Relaxed surfaces of Ru2O5 (C2/c)

Miller indices refer to the conventional cell with roughly a = 12.2 Å, b = 4.7 Å, c = 5.3 Å, beta = 104.5°. A slab's termination, or an adsorbate's site, needn't be the most stable one. Unless it was free, the lattice is the bulk crystal's, which may come from another functional.

A (20-1) slab (30 O and 12 Ru atoms, net moment 0.4 μB), relaxed in r2SCAN:
42
Lattice="4.7098 0 0 2.3549 7.1609 0 0 0 29.6955" pbc="T T F"
O 1.271 3.561 6.771
Ru 1.202 3.607 8.44
O 4.255 3.413 9.119
O 1.835 5.129 9.166
O 1.962 2.214 9.259
O 4.02 0.585 9.433
Ru 3.519 2.182 10.455
Ru 5.942 6.336 10.542
O 2.717 0.691 11.485
O 5.037 2.042 11.529
O 2.799 3.572 11.505
O 5.008 5.06 11.487
O 2.774 6.363 11.612
Ru 1.126 0.806 12.67
Ru 3.575 4.8 12.658
O 1.95 2.095 13.745
O 4.383 3.547 13.72
O 4.319 6.412 13.665
O 4.372 0.607 13.773
O 1.969 4.904 13.824
Ru 1.162 3.379 14.849
Ru 5.902 6.504 14.847
O 5.047 2.115 15.922
O 5.096 4.979 15.872
O 2.76 0.626 15.95
O 2.746 3.47 16.031
O 2.681 6.336 15.975
Ru 3.584 1.916 17.025
Ru 3.49 5.083 17.038
O 4.29 3.52 18.083
O 4.382 0.68 18.167
O 1.993 2.03 18.211
O 2.057 4.822 18.208
O 4.266 6.311 18.19
Ru 1.191 0.54 19.241
Ru 5.833 3.547 19.153
O 5.4 2.136 20.263
O 2.748 0.507 20.437
O 5.23 4.753 20.53
O 2.81 6.47 20.577
Ru 5.862 6.275 21.256
O 5.793 6.322 22.924

A (310) slab (40 O and 16 Ru atoms, net moment 0.2 μB), relaxed in r2SCAN:
56
Lattice="5.2599 0 0 -1.3118 9.2521 0 0 0 29.0965" pbc="T T F"
O 0.057 8.983 7.062
O 0.033 3.665 7.911
Ru -0.046 9.064 8.727
O 2.585 1.09 9.07
O 3.587 8.351 9.157
O 1 7.745 9.466
Ru 0.199 3.771 9.575
O 1.849 3.424 10.159
O -0.109 5.428 10.207
O 4.364 2.718 10.482
Ru 2.489 7.774 10.587
Ru 2.739 1.76 10.853
O 1.118 0.751 10.959
O 3.794 0.224 11.433
O 4.182 7.532 11.646
Ru -0.195 5.868 12.13
O 1.53 6.935 12.057
O 3.481 4.919 12.184
Ru 0.261 0.066 12.57
O 2.645 2.429 12.639
O 0.861 4.411 12.602
O 0.01 1.772 13.287
O 0.525 9.008 13.435
Ru 2.447 4.05 13.485
O 3.124 8.488 13.848
O -0.149 6.465 14.015
Ru 1.563 7.535 14.018
O 2.481 5.861 14.485
O 4.103 3.914 14.612
Ru -0.239 2.24 15.079
O 1.473 3.309 15.081
O 3.461 1.286 15.249
Ru 4.138 5.724 15.611
O 0.8 0.767 15.662
O 1.315 8.003 15.81
Ru 2.375 0.457 16.527
O 0.464 5.364 16.495
O 3.94 7.346 16.457
O 3.104 4.856 16.913
O -0.205 2.84 17.039
Ru 1.52 3.906 16.967
O 2.402 2.242 17.45
O 4.102 0.299 17.663
O 0.207 9.024 18.138
Ru 3.845 8.015 18.243
Ru 4.096 2.001 18.51
O 2.22 7.057 18.614
O 1.434 4.346 18.89
O -0.524 6.35 18.938
Ru 1.125 6.003 19.521
O 0.324 2.03 19.631
O 2.998 1.423 19.939
O 3.999 8.685 20.027
Ru 1.371 0.711 20.369
O 1.292 6.11 21.185
O 1.267 0.792 22.035

A (11-1) slab (30 O and 12 Ru atoms, net moment 1.9 μB), relaxed in r2SCAN:
42
Lattice="6.5542 0 0 2.745 6.5049 0 0 0 25.3285" pbc="T T F"
O 4.67 5.901 7.013
O 6.23 3.973 8.074
O 3.622 3.69 8.259
Ru 4.853 5.143 8.526
O 1.593 2.014 8.603
Ru 3.416 1.992 8.93
O 3.544 0.002 9.075
O 5.436 1.606 9.105
O 3.49 6.074 9.471
Ru 6.834 2.968 9.597
Ru 8.203 6.195 9.648
O 8.016 4.382 9.899
O 5.39 4.121 10.407
O 3.303 2.291 10.702
O 7.24 2.105 11.19
O 5.207 0.168 11.445
O 5.34 6.425 11.91
O 3.276 4.686 12.085
Ru 3.733 1.345 12.267
Ru 5.13 4.623 12.278
O 7.123 4.32 12.6
O 5.147 2.655 12.729
Ru 7.141 2.352 13.05
Ru 8.538 5.63 13.061
O 2.44 2.289 13.243
O 0.377 0.55 13.418
O 4.319 0.302 13.884
O 5.031 4.87 14.139
O 2.413 4.684 14.627
O 6.88 2.854 14.921
O 4.255 2.593 15.43
Ru 4.068 0.78 15.681
Ru 5.436 4.007 15.731
O 2.226 0.901 15.857
O 6.834 5.369 16.223
O 5.981 0.468 16.254
Ru 2.3 4.983 16.398
O 4.123 4.961 16.725
Ru 0.863 1.832 16.802
O 2.094 3.285 17.069
O 6.04 3.002 17.254
O 1.046 1.074 18.316

A (100) slab (20 O and 8 Ru atoms, net moment 0.3 μB), relaxed in r2SCAN:
28
Lattice="4.7098 0 0 0 5.2599 0 0 0 26.3683" pbc="T T F"
O 0.315 1.275 7.267
O 2.083 4.789 8.339
O 2.646 2.158 8.415
Ru 1.129 1.108 8.764
Ru 3.398 3.716 9.022
O 4.346 0.161 9.643
O 0.339 2.777 9.591
O 1.982 1.16 10.789
O 2.714 3.798 10.786
Ru 3.569 0.238 11.512
Ru 1.136 2.799 11.501
O 4.368 1.801 12.017
O 0.292 4.383 11.953
O 2.761 0.015 13.195
O 1.949 2.622 13.173
O 0.342 0.835 14.351
O 4.418 3.513 14.415
Ru 1.141 2.399 14.856
Ru 3.574 5.097 14.867
O 2.727 1.476 15.579
O 1.996 4.098 15.582
O 0.364 2.475 16.726
O 4.371 5.119 16.778
Ru 1.312 4.18 17.347
Ru 3.581 1.528 17.604
O 2.064 0.479 17.953
O 2.626 3.108 18.03
O 4.395 1.361 19.101
